Relaxed surfaces of Sc2Hf3N6 (C2/m)

Miller indices refer to the conventional cell with roughly a = 5.5 Å, b = 9.5 Å, c = 5.5 Å, beta = 109.5°. A slab's termination, or an adsorbate's site, needn't be the most stable one. Unless it was free, the lattice is the bulk crystal's, which may come from another functional.

A (131) slab (15 Hf, 30 N and 10 Sc atoms), relaxed in r2SCAN:
55
Lattice="7.1216 0 0 2.8136 8.5872 0 0 0 24.3229" pbc="T T F"
N 5.993 7.488 7.425
N 6.072 0.358 7.73
Sc 3.888 1.138 7.678
Hf 6.9 2.61 7.695
N 4.838 3.183 7.712
Hf 5.266 5.376 7.722
Sc 8.065 6.774 7.717
N 1.754 1.638 7.778
N 7.286 4.734 7.776
N 3.28 6.235 7.776
Hf 3.978 8.224 7.795
N 6.777 2.523 9.725
N 5.241 5.255 9.838
Hf 6.001 0.351 9.888
N 3.997 1.215 9.882
Sc 1.761 1.82 9.931
Hf 4.613 3.23 9.876
Sc 7.461 4.677 9.909
Hf 3.186 6.049 9.858
N 8.274 6.772 9.898
N 3.754 8.28 9.899
N 2.474 3.948 10.087
N 3.179 6.092 12.034
N 5.996 0.223 12.094
Hf 3.942 1.069 12.128
N 4.479 3.283 12.145
Sc 3.916 8.218 12.12
N 1.917 1.738 12.178
Hf 2.454 3.952 12.195
N 7.521 4.798 12.229
Sc 5.294 5.391 12.203
Hf 8.166 6.804 12.161
N 6.031 7.517 12.289
N 3.921 1.073 14.236
Sc 6.056 0.345 14.414
Hf 1.783 1.792 14.447
Sc 4.635 3.201 14.392
N 2.399 3.806 14.441
Hf 7.516 4.67 14.435
N 5.456 5.329 14.424
N 8.057 6.836 14.425
Hf 6.023 7.56 14.465
N 3.968 8.354 14.485
N 6.741 2.499 14.598
N 6.232 0.288 16.547
N 4.642 3.384 16.545
Hf 5.232 5.385 16.528
N 5.929 7.373 16.547
N 1.558 1.838 16.611
Hf 6.618 2.411 16.627
Sc 2.508 3.884 16.645
N 7.446 4.663 16.593
Sc 8.266 6.835 16.606
Hf 3.944 8.233 16.601
N 3.217 6.121 16.898

A (10-1) slab (15 Hf, 30 N and 10 Sc atoms), relaxed in r2SCAN:
55
Lattice="6.3771 0 0 0 9.5764 0 0 0 24.3442" pbc="T T F"
N 1.621 0 7.421
Sc 0.065 1.65 7.7
N 4.623 3.076 7.732
Hf 3.134 4.788 7.666
N 4.623 6.5 7.732
Sc 0.065 7.926 7.7
N 4.787 0 7.766
Hf 3.142 1.553 7.807
N 1.721 3.063 7.782
N 1.721 6.514 7.782
Hf 3.142 8.023 7.807
N 3.223 4.788 9.683
Hf 4.821 3.241 9.85
Hf 4.821 6.335 9.85
Hf 4.863 0 9.898
N 3.315 1.669 9.914
N 6.303 1.694 9.889
Sc 1.609 3.182 9.925
Sc 1.609 6.395 9.925
N 3.315 7.907 9.914
N 6.303 7.882 9.889
N 6.359 4.788 10.072
N 4.865 0 11.998
Hf 0.039 1.562 12.172
Sc 3.228 1.63 12.172
N 1.532 3.081 12.167
N 4.924 3.081 12.177
Hf 0.039 4.788 12.172
N 1.532 6.495 12.167
N 4.924 6.495 12.177
Sc 3.228 7.947 12.172
Hf 0.039 8.014 12.172
N 1.591 0 12.346
N 0.096 4.788 14.272
Hf 1.592 0 14.446
N 3.14 1.669 14.43
Sc 4.847 3.182 14.419
Sc 4.847 6.395 14.419
N 3.14 7.907 14.43
N 0.153 1.694 14.455
Hf 1.635 3.241 14.495
Hf 1.635 6.335 14.495
N 0.153 7.882 14.455
N 3.233 4.788 14.661
Hf 3.314 1.553 16.537
Hf 3.314 8.023 16.537
N 1.668 0 16.578
Sc 0.014 1.65 16.645
N 1.833 3.076 16.612
N 4.734 3.063 16.562
N 1.833 6.5 16.612
N 4.734 6.514 16.562
Sc 0.014 7.926 16.645
Hf 3.322 4.788 16.678
N 4.835 0 16.923
